Relaxed surfaces of Na2BiSbSe4 (P21/m)

Miller indices refer to the conventional cell with roughly a = 7.3 Å, b = 8.4 Å, c = 7.5 Å, beta = 109.0°. A slab's termination, or an adsorbate's site, needn't be the most stable one. Unless it was free, the lattice is the bulk crystal's, which may come from another functional.

A (10-1) slab (4 Bi, 8 Na, 4 Sb and 16 Se atoms), relaxed in r2SCAN with the first 16 atoms held:
32
Lattice="8.3755 0 0 0 8.5132 0 0 0 23.8789" pbc="T T F"
Se 0.094 0.185 10.517
Se 4.093 0.185 10.517
Sb 2.094 2.076 10.487
Sb 6.282 2.38 10.489
Se 4.282 4.272 10.46
Se 8.281 4.272 10.46
Na 2.094 6.454 10.502
Na 6.282 6.516 10.475
Se 2.094 2.255 13.425
Se 6.282 2.299 13.362
Bi 0 0.2 13.464
Bi 4.188 0.2 13.464
Na 0 4.456 13.464
Na 4.188 4.456 13.464
Se 6.282 6.657 13.503
Se 2.094 6.613 13.566
Se 6.282 6.343 7.522
Na 4.192 0.028 7.586
Na 8.372 0.028 7.586
Se 2.094 6.317 7.593
Se 2.094 2.177 7.712
Se 6.282 2.221 7.673
Bi 4.2 4.376 7.696
Bi 8.363 4.376 7.696
Sb 6.282 6.89 16.223
Se 4.343 0.222 16.313
Se 8.221 0.222 16.313
Na 6.282 2.458 16.333
Sb 2.094 6.193 16.274
Na 2.094 2.365 16.376
Se 0.102 4.557 16.353
Se 4.086 4.557 16.353

A (121) slab (8 Bi, 16 Na, 8 Sb and 32 Se atoms), relaxed in r2SCAN with the first 32 atoms held:
64
Lattice="11.9112 0 0 -0.2852 11.9391 0 0 0 24.0254" pbc="T T F"
Sb 8.856 0.156 10.414
Se 8.617 8.995 10.394
Se 5.987 0.029 10.538
Na 2.919 0.069 10.499
Se 11.799 0.098 10.471
Se 8.822 2.906 10.512
Na 5.813 3.032 10.52
Bi 11.769 3.032 10.52
Se 2.804 3.158 10.529
Se 5.639 6.034 10.503
Na 8.707 5.994 10.542
Bi 5.67 9.001 10.52
Na 11.626 9.001 10.52
Sb 2.77 5.908 10.627
Se 11.739 5.966 10.57
Se 2.724 9.008 10.647
Se 2.804 5.963 13.379
Sb 2.758 9.063 13.398
Na 0 0 13.505
Bi 5.956 0 13.505
Se 8.902 0.126 13.513
Na 2.894 2.962 13.527
Se 11.737 3.003 13.487
Bi -0.143 5.97 13.505
Na 5.813 5.97 13.505
Se -0.111 8.936 13.523
Se 5.7 9.005 13.455
Na 8.732 8.977 13.483
Se 2.724 11.813 13.496
Se 5.926 2.934 13.555
Sb 8.868 2.876 13.612
Se 8.822 5.976 13.631
Na 5.851 0.054 7.588
Se 2.838 0.239 7.625
Se 5.626 3.058 7.6
Na 8.76 3.095 7.611
Na 11.675 6.043 7.609
Se 8.679 6.161 7.616
Se 11.47 9.039 7.603
Se 8.859 0.131 7.739
Bi 11.803 0.158 7.718
Se 11.734 3.011 7.661
Se 2.78 6.016 7.711
Bi 5.583 6.13 7.719
Sb 8.833 8.786 7.733
Na 2.607 9.014 7.675
Se 5.555 8.958 7.655
Sb 3.008 2.939 7.754
Sb 2.805 0.093 16.271
Bi 5.921 2.873 16.307
Se 8.865 2.9 16.287
Sb 8.606 6.185 16.292
Bi -0.056 8.84 16.306
Se 2.748 8.954 16.315
Se 5.99 0.021 16.364
Se 2.975 2.793 16.4
Na -0.038 2.978 16.437
Se 5.969 5.932 16.423
Se -0.027 6.012 16.37
Na 2.921 5.957 16.351
Se 8.76 8.81 16.409
Na 5.764 8.928 16.417
Se -0.098 11.912 16.425
Na 8.679 11.876 16.414

A (10-1) slab (4 Bi, 8 Na, 4 Sb and 16 Se atoms), relaxed in r2SCAN:
32
Lattice="8.3755 0 0 0 8.5132 0 0 0 26.727" pbc="T T F"
Se 0.097 4.35 7.426
Se 4.091 4.35 7.426
Sb 2.094 5.947 7.543
Na 2.094 2.355 7.614
Se 2.094 6.467 10.141
Se 6.282 2.281 10.334
Bi 4.317 4.319 10.314
Bi 8.246 4.319 10.314
Se 6.282 6.365 10.342
Na 4.256 0.03 10.518
Na 8.307 0.03 10.518
Se 2.094 2.107 10.496
Sb 2.094 2.025 13.287
Se 4.27 4.285 13.317
Se 8.293 4.285 13.317
Na 6.282 6.507 13.268
Se 0.082 0.171 13.41
Se 4.105 0.171 13.41
Sb 6.282 2.431 13.44
Na 2.094 6.463 13.459
Se 6.282 2.349 16.231
Na 0.068 4.426 16.209
Na 4.12 4.426 16.209
Bi 0.13 0.137 16.413
Bi 4.058 0.137 16.413
Se 2.094 2.175 16.394
Se 2.094 6.604 16.385
Se 6.282 6.502 16.586
Na 6.282 2.101 19.113
Sb 6.282 7.022 19.184
Se 4.285 0.106 19.302
Se 8.279 0.106 19.302

A (100) slab (4 Bi, 8 Na, 4 Sb and 16 Se atoms), relaxed in r2SCAN:
32
Lattice="7.4355 0 0 0 8.3755 0 0 0 28.45" pbc="T T F"
Sb 3.897 2.027 7.746
Na 0.061 4.301 7.693
Se 1.534 2.114 8.833
Se 4.967 4.043 8.931
Se 4.903 0.075 9.054
Se 1.3 6.283 9.208
Bi 2.518 4.333 10.723
Na 6.229 2.062 10.789
Na 6.356 6.338 10.824
Bi 2.601 8.27 10.792
Se 3.879 6.301 12.341
Se 0.243 4.062 12.477
Se 0.189 0.132 12.564
Se 3.695 2.039 12.621
Sb 1.399 2.085 13.99
Na 5.097 4.173 14.202
Na 5.107 8.361 14.248
Sb 1.37 6.272 14.46
Se 6.509 6.226 15.829
Se 2.579 4.319 15.886
Se 2.526 8.249 15.973
Se 6.325 2.113 16.109
Na 3.848 2.15 17.626
Bi 0.251 0.145 17.727
Bi 0.168 4.083 17.658
Na 3.975 6.25 17.661
Se 1.468 2.095 19.242
Se 5.301 4.263 19.396
Se 5.237 8.231 19.519
Se 1.235 6.301 19.617
Sb 6.307 6.215 20.704
Na 2.708 0.113 20.757

A (011) slab (4 Bi, 8 Na, 4 Sb and 16 Se atoms), relaxed in r2SCAN with the first 16 atoms held:
32
Lattice="7.2034 0 0 -2.4086 10.9377 0 0 0 24.3231" pbc="T T F"
Se 2.379 2.093 9.99
Sb -1.289 10.198 10.02
Na 3.63 4.822 10.131
Se 4.825 7.672 10.122
Se 5.996 0.42 11.401
Na 0 3.207 11.464
Se 1.207 5.994 11.526
Bi 2.397 8.676 11.464
Na 3.573 1.592 12.797
Se -0.03 9.679 12.805
Se 4.825 4.321 12.937
Sb -1.12 7.154 12.907
Se 3.664 8.151 14.095
Na 0 0 14.157
Se 1.131 2.787 14.219
Bi 2.397 5.469 14.157
Se 2.329 5.289 7.561
Na 3.394 8.004 7.601
Se 4.793 10.595 7.607
Sb 1.327 2.983 7.728
Se 6.169 3.56 8.688
Bi 5.043 0.868 8.847
Na 0.033 6.394 8.864
Se 1.078 9.228 8.894
Se -0.003 6.611 15.326
Sb 5.63 3.944 15.465
Na 1.142 9.387 15.453
Se 4.648 1.343 15.594
Bi 2.212 1.944 16.599
Se 3.631 5.081 16.729
Na 4.942 7.756 16.692
Se -1.168 10.463 16.784
